Relaxed structures from a DFT study of these cases:
- Al on Ga's site with added H near the interface of amorphous SiO2 on amorphous InGaZnO4 (model 2)
- Al on Ga's site near the interface of amorphous SiO2 on amorphous InGaZnO4 (model 2)

They can include metastable forms and reference structures, such as a clean host or a free molecule. Learned potentials proposed many of the starting structures, and made any amorphous part.

A periodic cell (AlGa19HIn20O150Si35Zn20, net moment 1 μB), relaxed in r2SCAN:
246
Lattice="11 0 0 0 11 0 0 0 26.7144" pbc="T T T"
O 6.964 1.451 0.133
In 8.377 5.764 0.074
In 10.96 9.054 0.079
Zn 8.995 1.17 0.206
O 3.497 9.039 0.152
O 7.213 3.95 0.53
Zn 10.728 3.525 0.58
O 6.693 6.896 0.726
O 6.799 9.483 0.905
Zn 5.898 0.171 0.98
O 9.72 10.582 1.031
Ga 2.543 10.513 1.081
Zn 2.616 7.558 1.247
O 9.704 7.856 1.321
O 9.524 2.424 1.74
Zn 2.386 2.575 1.683
O 3.921 6.229 1.66
O 4.226 0.039 1.77
O 1.41 9.2 1.816
O 1.036 4.085 1.956
O 1.649 0.87 2.106
O 9.07 5.329 2.069
Zn 10.621 0.793 2.342
In 8.458 9.262 2.309
Zn 10.677 6.595 2.358
In 7.871 3.406 2.571
In 5.693 6.605 2.555
O 3.546 3.328 2.948
O 1.465 6.851 2.946
In 2.835 5.247 3.185
O 6.616 1.968 3.384
O 7.435 7.605 3.429
Ga 4.541 10.255 3.439
O 6.729 5.039 3.637
Ga 1.584 8.622 3.644
O 8.858 10.798 3.646
In 0.064 3.697 3.742
O 3.482 8.77 3.713
Ga 8.466 5.967 3.807
O 6.33 10.143 3.777
Zn 4.825 2.393 4.026
O 0.191 1.708 4.137
Zn 1.941 0.887 4.209
O 9.132 4.069 4.36
O 4.431 6.277 4.406
O 10.021 6.751 4.418
O 3.839 0.625 4.455
Ga 7.304 0.66 4.55
O 0.878 10.07 4.639
Zn 10.179 0.245 5.008
Zn 6.689 8.532 5.01
O 1.528 4.679 5.067
Ga 5.716 5.113 5.337
Ga 3.659 7.71 5.443
O 1.731 7.823 5.547
O 4.528 3.671 5.554
O 8.687 1.324 5.757
O 4.968 8.994 5.99
O 6.14 0.95 6.119
Ga 2.759 3.659 6.12
In 0.223 6.346 6.102
O 2.365 1.829 6.235
O 6.591 6.685 6.167
O 8.065 9.317 6.268
In 9.054 3.324 6.362
O 7.031 4.177 6.428
In 4.274 0.088 6.481
Ga 1.013 9.508 6.474
H 7.472 9.999 6.632
O 10.901 0.086 6.945
O 3.908 6.68 7.022
O 9.532 5.331 7.129
Zn 6.306 2.509 7.295
O 2.599 9.957 7.27
Ga 0.958 1.538 7.414
O 10.899 3.038 7.403
Ga 7.694 5.758 7.363
O 10.756 8.373 7.423
Zn 5.502 7.72 7.514
Zn 8.959 0.663 7.631
Al 9.018 8.752 7.698
O 2.775 4.122 7.899
O 8.172 2.356 8.189
O 1.04 6.139 8.185
Ga 2.951 5.954 8.382
O 8.21 7.381 8.393
O 4.423 0.611 8.554
Zn 10.998 4.521 8.655
O 8.621 10.108 8.736
Zn 3.4 2.527 8.839
O 5.469 3.013 8.978
O 1.716 1.452 9.083
O 7.21 5.208 9.115
O 5.423 8.756 9.056
Ga 0.667 7.818 9.24
In 3.514 9.727 9.153
O 2.591 7.73 9.56
O 4.194 5.742 9.801
Ga 8.725 6.166 9.844
Ga 8.642 2.744 9.909
Ga 5.654 4.591 9.931
O 0.573 9.579 10.028
O 9.992 1.477 10.117
O 9.541 4.406 10.197
Zn 9.875 10.507 10.181
O 10.32 7.113 10.259
In 5.277 1.3 10.408
In 6.931 8.849 10.443
Ga 0.722 1.984 10.51
O 3.75 2.679 10.819
O 1.069 3.796 10.857
O 7.391 2.142 11.147
Ga 3.724 7.074 11.125
O 3.522 10.603 11.056
O 7.901 7.068 11.236
O 6.097 10.617 11.357
O 8.695 9.697 11.564
Ga 2.772 3.911 11.66
O 5.899 4.714 11.771
In 1.609 10.11 11.753
Zn 10.631 4.667 11.946
O 5.348 7.86 11.864
O 0.912 1.088 12.095
O 3.008 5.685 12.243
In 9.674 7.919 12.293
O 2.759 8.267 12.297
In 7.631 0.391 12.489
Zn 6.916 3.369 12.697
In 6.71 6.362 12.816
In 4.418 9.657 12.776
O 10.822 6.293 12.879
Zn 1.51 7.043 13.178
O 0.331 9.063 13.303
O 2.635 3.396 13.428
O 6.202 1.82 13.533
O 10.36 3.458 13.629
O 8.085 4.713 13.561
O 2.463 10.498 13.812
O 9.025 0.722 13.867
In 0.978 2.096 13.886
O 8.181 7.556 13.868
O 5.635 10.454 14.227
In 3.49 5.063 14.271
O 5.295 6.221 14.432
Si 1.16 9.851 14.494
Si 9.191 4.083 14.598
Si 5.633 0.97 14.799
O 0.195 0.061 15.024
O 2.199 6.491 15.093
Si 9.553 10.98 15.168
O 4.172 1.505 15.267
O 8.984 9.494 15.346
Si 8.186 8.103 15.389
O 8.323 3.011 15.456
O 4.047 8.233 15.647
O 1.657 2.472 15.735
Si 5.319 7.232 15.736
O 9.863 5.014 15.767
O 6.623 8.141 15.838
O 1.456 8.903 15.761
O 6.62 1.134 16.09
Si 2.539 7.755 16.068
Si 3.179 2.401 16.151
O 3.905 3.968 16.164
O 9.213 0.776 16.524
Si 8.009 1.847 16.524
O 8.898 7.244 16.538
O 5.116 6.207 16.976
Si 9.408 5.829 17.097
Si 4.663 4.731 17.442
O 2.551 7.503 17.649
O 3.171 1.945 17.688
O 5.921 3.871 17.892
O 8.23 5.068 17.904
O 7.997 2.421 18.031
O 10.565 6.144 18.183
O 0.744 0.775 18.412
Si 7.411 3.83 18.534
O 3.625 4.829 18.649
Si 2.012 1.767 18.794
Si 2.57 7.914 19.214
O 1.389 3.185 19.255
O 9.857 9.766 19.262
O 2.988 9.45 19.472
Si 10.846 0.044 19.564
Si 10.853 6.542 19.735
O 1.118 7.537 19.792
O 2.878 1.079 19.983
O 3.634 7.032 20.032
O 7.393 3.876 20.143
Si 3.792 5.44 20.15
O 9.914 1.13 20.35
O 9.677 7.419 20.448
O 0.132 5.147 20.531
Si 2.547 10.6 20.538
Si 9.279 8.984 20.611
O 0.949 10.498 20.633
Si 1.258 3.981 20.661
O 5.263 5.231 20.704
O 2.661 4.714 21.036
O 7.686 9.045 20.968
Si 6.496 4.454 21.367
Si 9.379 0.59 21.792
O 0.979 2.846 21.775
O 9.808 9.978 21.841
O 7.756 0.538 21.889
O 3.175 10.477 21.992
O 5.869 3.248 22.237
O 7.327 5.496 22.245
Si 7.224 10.013 22.221
O 5.633 9.88 22.314
O 10.017 1.524 22.94
Si 4.388 10.614 23.026
Si 0.447 2.263 23.175
O 4.862 1.113 23.379
O 9.606 4.99 23.379
O 8.818 7.412 23.37
Si 8.252 5.888 23.509
Si 5.297 2.642 23.601
O 7.82 9.733 23.712
O 1.368 1.21 24.012
O 3.942 3.384 24.157
O 0.467 3.49 24.212
O 0.92 6.024 24.265
Si 8.856 8.675 24.387
O 3.884 9.927 24.389
Si 10.765 4.904 24.477
O 6.448 2.833 24.739
O 3.197 7.361 24.801
O 7.54 5.633 24.906
O 10.282 9.207 24.852
Si 2.03 6.391 25.387
Si 3.986 8.663 25.38
O 5.569 8.331 25.461
Si 1.196 1.261 25.639
Si 3.442 3.536 25.687
O 8.15 8.175 25.788
O 2.727 4.968 25.892
O 10.214 4.916 26.023
O 10.776 1.827 26.176
O 2.371 2.364 26.218
O 1.519 10.802 26.248
Si 6.345 2.913 26.359
O 4.738 3.188 26.645
O 1.27 7.162 26.589
Si 6.731 8.252 26.552

A periodic cell (AlGa19HIn20O150Si35Zn20, net moment 1 μB), relaxed in r2SCAN:
246
Lattice="11 0 0 0 11 0 0 0 26.7144" pbc="T T T"
In 8.406 5.748 0.075
In 10.991 9.035 0.071
Zn 9.028 1.147 0.224
O 6.982 1.428 0.156
O 3.536 9.039 0.153
O 7.24 3.927 0.538
Zn 10.744 3.505 0.599
O 6.701 6.865 0.697
O 6.821 9.451 0.91
Zn 5.906 0.127 0.963
O 9.752 10.554 1.036
Ga 2.566 10.508 1.097
Zn 2.647 7.552 1.236
O 9.728 7.82 1.3
Zn 2.392 2.55 1.713
O 3.925 6.202 1.655
O 4.252 0.031 1.799
O 9.548 2.39 1.764
O 1.441 9.177 1.803
O 1.051 4.062 1.984
O 1.676 0.844 2.15
O 9.095 5.297 2.071
In 8.499 9.232 2.299
Zn 10.629 0.743 2.405
Zn 10.693 6.574 2.363
In 5.707 6.562 2.524
In 7.897 3.381 2.579
O 1.481 6.841 2.94
O 3.558 3.318 2.974
In 2.824 5.233 3.181
O 6.64 1.96 3.441
O 7.455 7.566 3.384
Ga 4.574 10.246 3.467
O 6.737 5.013 3.62
Ga 1.622 8.605 3.63
O 8.936 10.766 3.648
O 3.526 8.747 3.708
In 0.076 3.658 3.772
Ga 8.488 5.931 3.807
O 6.374 10.138 3.788
Zn 4.839 2.386 4.017
O 0.202 1.675 4.176
Zn 1.97 0.86 4.272
O 9.141 4.046 4.38
O 4.431 6.234 4.405
O 10.034 6.734 4.415
O 3.913 0.618 4.516
Ga 7.375 0.623 4.52
O 0.949 10.049 4.611
Zn 6.7 8.46 4.955
Zn 10.2 0.217 5.103
O 1.554 4.656 5.071
Ga 5.724 5.107 5.317
Ga 3.679 7.688 5.446
O 1.755 7.793 5.543
O 4.584 3.599 5.639
O 8.687 1.315 5.745
O 5.014 8.968 5.966
Ga 2.76 3.621 6.134
In 0.227 6.337 6.112
O 6.594 6.691 6.14
O 8.106 9.256 6.186
O 6.28 0.85 6.321
O 2.342 1.806 6.255
In 9.061 3.294 6.402
O 7.053 4.209 6.389
In 4.336 0.041 6.529
Ga 1.076 9.489 6.459
H 7.384 9.779 6.578
O 10.987 10.992 6.913
O 3.927 6.662 7.027
O 9.541 5.322 7.122
Zn 6.117 2.697 7.242
Ga 7.721 5.791 7.33
O 2.683 9.878 7.26
Ga 0.898 1.496 7.421
O 10.895 3.033 7.433
O 10.78 8.362 7.421
Zn 8.049 0.636 7.51
Zn 5.511 7.706 7.518
Al 9.05 8.794 7.658
O 2.761 4.117 7.901
O 8.052 2.441 8.185
O 1.04 6.137 8.195
Ga 2.94 5.952 8.376
O 8.245 7.411 8.353
O 4.395 0.637 8.584
Zn 0.025 4.51 8.692
O 8.497 10.148 8.653
Zn 3.33 2.513 8.862
O 5.389 3.07 8.992
O 5.425 8.795 9.022
O 1.659 1.43 9.097
O 7.165 5.281 9.076
Ga 0.648 7.835 9.229
In 3.506 9.735 9.18
O 2.564 7.76 9.568
O 4.156 5.769 9.81
Ga 8.705 6.201 9.819
Ga 8.606 2.771 9.883
Ga 5.636 4.647 9.921
O 0.511 9.6 10.015
Zn 9.828 10.575 10.028
O 9.937 1.521 10.175
O 9.492 4.435 10.184
O 10.312 7.117 10.255
In 5.249 1.348 10.431
In 6.907 8.89 10.431
Ga 0.678 2.002 10.519
O 3.674 2.661 10.842
O 1.026 3.828 10.823
O 7.342 2.178 11.123
Ga 3.678 7.098 11.132
O 3.483 10.611 11.07
O 7.871 7.104 11.209
O 6.07 10.648 11.355
O 8.687 9.739 11.484
Ga 2.725 3.934 11.654
In 1.556 10.131 11.741
O 5.881 4.744 11.759
Zn 10.583 4.698 11.932
O 5.308 7.889 11.852
O 0.892 1.115 12.103
O 2.97 5.703 12.239
In 9.651 7.963 12.254
O 2.71 8.284 12.304
In 7.646 0.428 12.433
Zn 6.884 3.395 12.697
In 6.685 6.398 12.799
In 4.373 9.676 12.788
O 10.772 6.321 12.873
Zn 1.463 7.058 13.18
O 0.289 9.094 13.297
O 2.581 3.429 13.425
O 6.192 1.824 13.509
O 10.326 3.477 13.611
O 8.056 4.743 13.555
O 8.152 7.603 13.838
O 2.432 10.516 13.809
O 9.002 0.727 13.852
In 0.943 2.115 13.894
O 5.585 10.466 14.238
In 3.458 5.084 14.266
O 5.268 6.238 14.42
Si 1.13 9.87 14.489
Si 9.163 4.104 14.586
Si 5.611 0.987 14.781
O 0.169 0.081 15.024
O 2.165 6.507 15.088
O 4.155 1.551 15.236
Si 9.527 10.996 15.159
O 8.292 3.031 15.439
Si 8.163 8.121 15.37
O 8.962 9.51 15.353
O 4.019 8.248 15.632
O 1.635 2.489 15.739
Si 5.293 7.249 15.723
O 9.848 5.019 15.759
O 6.6 8.153 15.824
O 1.427 8.918 15.753
O 6.592 1.155 16.077
Si 3.16 2.423 16.142
Si 2.512 7.771 16.059
O 3.874 3.995 16.163
O 9.188 0.8 16.51
Si 7.981 1.867 16.51
O 8.876 7.248 16.509
O 5.087 6.231 16.968
Si 9.396 5.843 17.084
Si 4.647 4.751 17.435
O 2.533 7.514 17.64
O 3.17 1.951 17.674
O 5.915 3.895 17.863
O 8.225 5.087 17.906
O 7.979 2.439 18.018
O 10.557 6.166 18.165
O 0.749 0.78 18.411
Si 7.397 3.849 18.522
O 3.632 4.832 18.662
Si 2.019 1.77 18.788
Si 2.566 7.917 19.207
O 1.398 3.187 19.255
O 9.871 9.769 19.26
O 2.981 9.454 19.462
Si 10.853 0.051 19.566
Si 10.849 6.541 19.723
O 1.121 7.528 19.794
O 2.892 1.082 19.972
O 3.641 7.043 20.02
O 7.367 3.886 20.13
Si 3.79 5.451 20.16
O 9.916 1.131 20.352
O 9.678 7.419 20.44
O 0.118 5.139 20.51
Si 2.555 10.606 20.532
Si 9.288 8.985 20.606
O 0.958 10.515 20.638
Si 1.254 3.984 20.658
O 5.249 5.241 20.746
O 2.646 4.735 21.038
O 7.695 9.049 20.964
Si 6.497 4.457 21.375
Si 9.39 0.587 21.797
O 0.984 2.848 21.776
O 9.819 9.974 21.838
O 7.768 0.536 21.902
O 3.193 10.48 21.982
O 7.353 5.487 22.243
Si 7.238 10.008 22.224
O 5.891 3.245 22.252
O 5.647 9.87 22.319
O 10.038 1.513 22.946
Si 4.401 10.608 23.022
Si 0.467 2.254 23.179
O 4.879 1.104 23.379
O 9.634 4.978 23.384
O 8.843 7.4 23.368
Si 8.278 5.876 23.509
Si 5.319 2.63 23.612
O 7.84 9.72 23.711
O 1.39 1.202 24.018
O 3.966 3.372 24.173
O 0.492 3.476 24.22
O 0.948 6.009 24.267
Si 8.88 8.664 24.383
O 3.889 9.919 24.381
Si 10.791 4.89 24.485
O 6.469 2.806 24.753
O 3.227 7.349 24.804
O 10.306 9.197 24.847
O 7.569 5.617 24.907
Si 2.059 6.378 25.386
O 5.596 8.337 25.447
Si 4.01 8.659 25.375
Si 1.218 1.255 25.646
Si 3.466 3.524 25.703
O 8.174 8.163 25.784
O 2.754 4.958 25.9
O 10.244 4.899 26.033
O 10.796 1.817 26.184
O 2.39 2.356 26.233
O 1.546 10.8 26.26
Si 6.367 2.889 26.373
Si 6.753 8.232 26.54
O 1.298 7.153 26.583
O 4.761 3.172 26.661

A periodic cell (AlGa19HIn20O150Si35Zn20, charge +1), relaxed in r2SCAN:
246
Lattice="11 0 0 0 11 0 0 0 26.7144" pbc="T T T"
In 8.39 5.729 0.058
In 10.993 9.046 0.081
Zn 9.03 1.161 0.236
O 6.985 1.429 0.184
O 3.544 9.046 0.166
Zn 10.752 3.517 0.595
O 7.238 3.922 0.555
O 6.702 6.855 0.709
Zn 5.899 0.108 0.939
O 6.824 9.44 0.919
Ga 2.573 10.512 1.103
O 9.752 10.573 1.054
Zn 2.653 7.558 1.235
O 9.742 7.853 1.337
Zn 2.408 2.556 1.699
O 3.926 6.205 1.667
O 4.258 0.039 1.807
O 9.568 2.412 1.791
O 1.45 9.184 1.815
O 1.06 4.077 1.988
O 9.098 5.311 2.071
O 1.69 0.853 2.164
In 8.497 9.248 2.307
Zn 10.651 0.749 2.399
Zn 10.704 6.576 2.35
In 5.712 6.558 2.528
In 7.899 3.386 2.587
O 3.536 3.315 3.006
O 1.481 6.844 2.953
In 2.818 5.237 3.182
O 7.451 7.571 3.393
O 6.645 1.979 3.472
Ga 4.576 10.253 3.47
O 6.745 5.018 3.628
Ga 1.625 8.608 3.634
In 0.065 3.647 3.748
O 3.529 8.754 3.726
O 8.927 10.767 3.669
Ga 8.495 5.944 3.8
O 6.372 10.145 3.8
Zn 4.838 2.391 4.027
O 0.207 1.676 4.185
Zn 1.979 0.868 4.274
O 9.153 4.054 4.386
O 4.432 6.236 4.407
O 10.037 6.736 4.425
O 3.918 0.62 4.531
Ga 7.376 0.627 4.534
O 0.955 10.05 4.618
Zn 6.701 8.468 4.961
Zn 10.203 0.218 5.101
O 1.533 4.654 5.073
Ga 5.724 5.11 5.32
Ga 3.681 7.691 5.448
O 4.576 3.612 5.644
O 1.754 7.789 5.554
O 8.694 1.325 5.754
O 5.017 8.968 5.978
Ga 2.751 3.628 6.133
In 0.222 6.339 6.117
O 6.592 6.691 6.141
O 8.096 9.264 6.199
O 6.285 0.851 6.33
O 2.34 1.814 6.257
In 9.066 3.301 6.407
O 7.054 4.208 6.386
In 4.346 0.035 6.535
Ga 1.079 9.491 6.462
H 7.371 9.775 6.598
O 10.987 10.994 6.912
O 3.926 6.661 7.024
O 9.542 5.327 7.112
Zn 6.132 2.695 7.246
Ga 7.724 5.793 7.324
O 2.686 9.88 7.264
Ga 0.895 1.499 7.419
O 10.896 3.038 7.441
O 10.779 8.365 7.422
Zn 8.08 0.638 7.515
Zn 5.512 7.699 7.521
Al 9.049 8.795 7.664
O 2.75 4.125 7.901
O 8.052 2.443 8.189
O 1.033 6.135 8.19
O 8.244 7.408 8.348
Ga 2.935 5.961 8.374
O 4.398 0.633 8.586
Zn 0.051 4.496 8.721
O 8.499 10.149 8.658
Zn 3.325 2.517 8.856
O 5.382 3.074 8.984
O 5.423 8.788 9.024
O 1.661 1.429 9.091
O 7.162 5.279 9.065
Ga 0.64 7.836 9.229
In 3.508 9.732 9.184
O 2.555 7.76 9.558
O 4.156 5.776 9.803
Ga 8.7 6.196 9.816
Ga 8.602 2.764 9.891
Ga 5.634 4.651 9.914
O 0.493 9.598 10.017
Zn 9.808 10.573 10.054
O 9.938 1.519 10.165
O 9.486 4.43 10.184
O 10.303 7.114 10.248
In 5.253 1.36 10.427
In 6.889 8.88 10.446
Ga 0.679 1.992 10.515
O 3.671 2.658 10.834
O 1.022 3.826 10.798
O 7.331 2.166 11.118
Ga 3.673 7.088 11.137
O 3.468 10.595 11.07
O 7.859 7.096 11.202
O 6.053 10.652 11.331
O 8.66 9.728 11.49
Ga 2.717 3.925 11.652
O 5.887 4.74 11.745
In 1.543 10.122 11.739
Zn 10.575 4.684 11.936
O 5.3 7.891 11.852
O 0.893 1.111 12.098
O 2.971 5.689 12.236
In 9.639 7.954 12.256
O 2.698 8.269 12.296
In 7.596 0.406 12.463
Zn 6.89 3.394 12.694
In 6.68 6.388 12.802
In 4.345 9.663 12.802
O 10.769 6.315 12.858
Zn 1.457 7.044 13.189
O 0.278 9.087 13.281
O 2.562 3.419 13.416
O 6.162 1.839 13.499
O 8.06 4.741 13.537
O 10.323 3.474 13.604
O 8.996 0.722 13.83
O 8.146 7.593 13.829
O 2.424 10.496 13.801
In 0.928 2.103 13.898
O 5.604 10.477 14.198
In 3.442 5.063 14.276
O 5.253 6.222 14.403
Si 1.116 9.858 14.482
Si 9.16 4.104 14.583
Si 5.597 0.993 14.775
O 0.158 0.076 15.005
O 2.155 6.495 15.083
Si 9.514 10.992 15.145
O 4.135 1.526 15.235
O 8.947 9.507 15.329
O 8.282 3.027 15.422
Si 8.152 8.115 15.363
O 4.006 8.24 15.6
O 1.626 2.482 15.735
Si 5.278 7.237 15.707
O 1.409 8.901 15.739
O 9.84 5.021 15.753
O 6.585 8.143 15.8
O 6.585 1.156 16.061
Si 3.148 2.406 16.149
Si 2.504 7.764 16.054
O 3.868 3.977 16.158
O 9.178 0.798 16.491
Si 7.974 1.868 16.501
O 8.865 7.246 16.501
O 5.067 6.221 16.949
Si 9.388 5.843 17.084
Si 4.638 4.742 17.433
O 2.539 7.522 17.633
O 3.158 1.938 17.678
O 5.91 3.891 17.855
O 8.216 5.083 17.898
O 7.975 2.437 18.008
O 10.547 6.168 18.164
O 0.74 0.774 18.423
Si 7.391 3.845 18.519
O 3.625 4.825 18.658
Si 2.011 1.762 18.801
Si 2.566 7.916 19.206
O 1.393 3.181 19.263
O 9.862 9.767 19.276
O 2.981 9.452 19.468
Si 10.848 0.045 19.582
Si 10.845 6.54 19.723
O 1.12 7.524 19.784
O 2.887 1.077 19.983
O 3.641 7.037 20.012
O 7.362 3.877 20.126
Si 3.787 5.446 20.158
O 9.916 1.127 20.373
O 9.678 7.415 20.449
O 0.114 5.138 20.509
Si 2.553 10.599 20.542
Si 9.285 8.98 20.622
O 0.955 10.505 20.65
Si 1.25 3.984 20.662
O 5.246 5.231 20.741
O 2.643 4.735 21.039
O 7.693 9.041 20.985
Si 6.496 4.455 21.372
Si 9.392 0.58 21.817
O 0.981 2.856 21.79
O 7.77 0.529 21.931
O 9.818 9.967 21.858
O 3.19 10.473 21.993
O 7.358 5.491 22.231
Si 7.238 10.001 22.244
O 5.898 3.252 22.267
O 5.647 9.868 22.337
O 10.043 1.507 22.966
Si 4.398 10.61 23.03
Si 0.468 2.256 23.189
O 4.87 1.109 23.386
O 9.631 4.966 23.391
O 8.855 7.389 23.384
Si 8.276 5.868 23.503
Si 5.319 2.631 23.618
O 7.832 9.704 23.734
O 1.394 1.208 24.034
O 3.97 3.378 24.188
O 0.493 3.474 24.24
O 0.943 6.012 24.28
Si 8.882 8.654 24.395
O 3.893 9.926 24.398
Si 10.789 4.89 24.488
O 6.464 2.794 24.771
O 3.223 7.354 24.824
O 7.553 5.602 24.897
O 10.302 9.201 24.867
Si 2.054 6.381 25.398
Si 4.013 8.662 25.383
O 5.597 8.331 25.46
Si 1.219 1.261 25.657
Si 3.467 3.531 25.713
O 8.184 8.137 25.801
O 2.749 4.961 25.918
O 10.239 4.905 26.04
O 10.799 1.822 26.209
O 2.391 2.362 26.255
O 1.543 10.805 26.278
Si 6.362 2.884 26.386
Si 6.758 8.22 26.547
O 1.293 7.153 26.601
O 4.758 3.176 26.682

A periodic cell (AlGa19HIn20O150Si35Zn20, charge +1), relaxed in r2SCAN:
246
Lattice="11 0 0 0 11 0 0 0 26.7144" pbc="T T T"
In 0.031 9.048 0.032
O 7.017 1.47 0.149
In 8.425 5.813 0.066
Zn 9.046 1.178 0.214
O 3.556 9.05 0.154
O 7.279 3.973 0.515
Zn 10.759 3.534 0.592
O 6.73 6.926 0.74
Zn 5.914 0.185 0.944
O 6.825 9.502 0.883
O 9.775 10.56 0.96
Ga 2.58 10.522 1.089
Zn 2.685 7.564 1.23
O 9.775 7.819 1.266
Zn 2.393 2.578 1.701
O 3.983 6.254 1.706
O 4.259 0.063 1.783
O 9.577 2.431 1.791
O 1.475 9.186 1.812
O 1.052 4.103 1.993
O 1.661 0.867 2.129
O 9.103 5.361 2.082
In 8.53 9.235 2.217
Zn 10.747 6.573 2.326
Zn 10.621 0.744 2.387
In 7.926 3.486 2.551
In 5.745 6.697 2.589
O 3.522 3.327 3.009
O 1.513 6.847 2.958
In 2.868 5.262 3.202
O 6.622 2.043 3.302
O 7.497 7.678 3.439
Ga 4.592 10.292 3.455
O 8.992 10.817 3.501
O 6.779 5.104 3.635
Ga 1.667 8.607 3.633
O 3.572 8.781 3.726
O 6.396 10.223 3.739
In 0.081 3.627 3.756
Ga 8.524 6.025 3.818
Zn 4.856 2.421 4.024
Zn 1.968 0.849 4.205
O 0.227 1.666 4.233
Ga 7.433 0.701 4.287
O 9.182 4.111 4.387
O 4.453 6.286 4.445
O 10.087 6.785 4.428
O 3.887 0.656 4.482
O 0.965 10.037 4.61
Zn 10.159 0.144 5.089
O 1.56 4.656 5.086
Zn 6.911 8.725 5.09
Ga 5.769 5.176 5.317
O 8.663 1.404 5.53
Ga 3.757 7.761 5.478
O 4.608 3.674 5.609
O 1.822 7.804 5.563
O 5.067 9.068 5.983
Ga 2.798 3.64 6.131
In 0.29 6.335 6.087
O 6.673 6.78 6.107
O 8.335 9.549 6.12
O 6.169 1.031 6.226
O 2.425 1.821 6.332
In 9.059 3.287 6.383
O 7.083 4.271 6.399
In 4.304 0.133 6.514
Ga 1.117 9.502 6.456
O 10.99 10.996 6.896
Zn 7.893 0.464 7.086
O 9.591 5.328 7.116
O 4.01 6.784 7.099
Zn 6.147 2.749 7.244
Ga 7.78 5.857 7.283
O 2.709 9.913 7.281
Ga 0.905 1.497 7.401
O 10.9 3.031 7.409
O 10.851 8.378 7.435
Zn 5.641 7.813 7.499
Al 9.111 8.825 7.484
O 2.836 4.157 7.894
O 8.058 2.272 8.088
O 1.077 6.136 8.19
O 8.325 7.474 8.282
Ga 2.985 5.987 8.368
O 4.43 0.643 8.616
Zn 10.985 4.53 8.649
O 8.498 10.195 8.617
Zn 3.326 2.514 8.846
H 7.585 9.915 8.815
O 5.426 3.111 8.999
O 7.142 5.384 9.023
O 5.613 8.916 9.024
O 1.658 1.426 9.085
Ga 0.627 7.82 9.216
In 3.591 9.724 9.172
O 2.555 7.799 9.6
Ga 8.591 2.679 9.782
O 4.162 5.812 9.84
Ga 8.697 6.211 9.779
Ga 5.652 4.698 9.901
O 9.445 4.379 10.119
O 0.388 9.547 10.054
O 9.933 1.478 10.168
Zn 9.758 10.565 10.163
O 10.318 7.04 10.257
In 5.303 1.389 10.413
Ga 0.673 1.965 10.51
In 6.721 8.753 10.737
O 3.67 2.623 10.821
O 1.009 3.784 10.836
O 7.347 2.11 11.086
O 3.439 10.489 11.091
O 7.849 7.019 11.234
Ga 3.593 7.065 11.186
O 5.993 10.652 11.399
O 8.582 9.674 11.509
Ga 2.708 3.869 11.66
O 5.906 4.704 11.736
In 1.51 10.066 11.717
Zn 10.538 4.643 11.897
O 5.231 7.835 11.971
O 0.881 1.063 12.089
O 2.935 5.637 12.259
In 9.635 7.908 12.252
O 2.636 8.215 12.375
In 7.554 0.381 12.509
Zn 6.931 3.348 12.647
In 6.702 6.286 12.866
O 10.726 6.256 12.874
In 4.253 9.658 12.9
Zn 1.417 6.951 13.232
O 0.217 9.086 13.267
O 2.599 3.346 13.421
O 6.165 1.843 13.522
O 8.079 4.686 13.541
O 10.34 3.437 13.61
O 8.988 0.7 13.839
O 8.128 7.566 13.833
O 2.381 10.481 13.819
In 0.94 2.056 13.89
O 5.594 10.476 14.224
In 3.437 5.004 14.288
O 5.253 6.149 14.431
Si 1.069 9.82 14.476
Si 9.187 4.068 14.593
Si 5.592 0.996 14.796
O 0.136 0.039 15.032
O 2.139 6.42 15.113
O 4.122 1.508 15.247
Si 9.492 10.97 15.161
O 8.907 9.49 15.33
O 8.311 3.005 15.448
Si 8.128 8.093 15.366
O 3.978 8.196 15.547
O 1.615 2.462 15.735
O 9.854 5.013 15.75
Si 5.256 7.201 15.706
O 1.369 8.828 15.702
O 6.557 8.114 15.793
Si 2.484 7.719 16.043
O 6.575 1.164 16.082
Si 3.135 2.388 16.16
O 3.861 3.954 16.176
O 9.158 0.765 16.514
Si 7.973 1.855 16.526
O 8.846 7.225 16.499
O 5.034 6.215 16.966
Si 9.394 5.831 17.081
Si 4.629 4.727 17.448
O 2.545 7.536 17.627
O 3.15 1.926 17.689
O 5.915 3.893 17.857
O 8.228 5.064 17.895
O 7.971 2.425 18.031
O 10.55 6.175 18.155
O 0.736 0.778 18.424
Si 7.393 3.841 18.529
O 3.619 4.809 18.673
Si 2.002 1.766 18.812
Si 2.566 7.925 19.202
O 1.388 3.189 19.265
O 9.854 9.776 19.268
O 2.986 9.459 19.468
Si 10.845 0.047 19.582
Si 10.842 6.551 19.717
O 1.116 7.536 19.772
O 2.875 1.084 19.996
O 3.636 7.039 20.004
O 7.364 3.891 20.132
Si 3.782 5.449 20.165
O 9.923 1.136 20.372
O 9.672 7.425 20.437
O 0.111 5.15 20.504
Si 2.55 10.602 20.546
Si 9.277 8.989 20.615
O 0.953 10.496 20.643
Si 1.244 3.994 20.665
O 5.246 5.246 20.74
O 2.636 4.744 21.048
O 7.686 9.055 20.976
Si 6.49 4.462 21.376
Si 9.391 0.59 21.814
O 0.97 2.866 21.788
O 9.813 9.976 21.848
O 7.769 0.546 21.911
O 3.186 10.478 21.996
O 5.879 3.248 22.243
O 7.346 5.486 22.25
Si 7.236 10.02 22.233
O 5.645 9.885 22.328
O 10.043 1.509 22.968
Si 4.399 10.622 23.029
Si 0.464 2.268 23.191
O 4.872 1.118 23.392
O 9.633 5 23.395
O 8.827 7.415 23.356
Si 8.271 5.891 23.51
Si 5.319 2.643 23.611
O 7.839 9.737 23.723
O 1.404 1.228 24.029
O 3.973 3.392 24.183
O 0.481 3.488 24.236
O 0.96 6.018 24.276
Si 8.886 8.675 24.372
O 3.896 9.935 24.393
Si 10.792 4.909 24.49
O 6.478 2.833 24.743
O 3.234 7.361 24.805
O 10.326 9.184 24.82
O 7.565 5.646 24.913
Si 2.073 6.386 25.39
O 5.604 8.332 25.439
Si 4.021 8.668 25.372
Si 1.239 1.277 25.654
Si 3.49 3.545 25.715
O 8.188 8.18 25.787
O 2.771 4.975 25.924
O 10.252 4.932 26.043
O 10.823 1.843 26.207
O 2.415 2.373 26.253
O 1.564 10.813 26.255
Si 6.397 2.93 26.362
Si 6.759 8.263 26.533
O 1.322 7.162 26.596
O 4.791 3.203 26.67
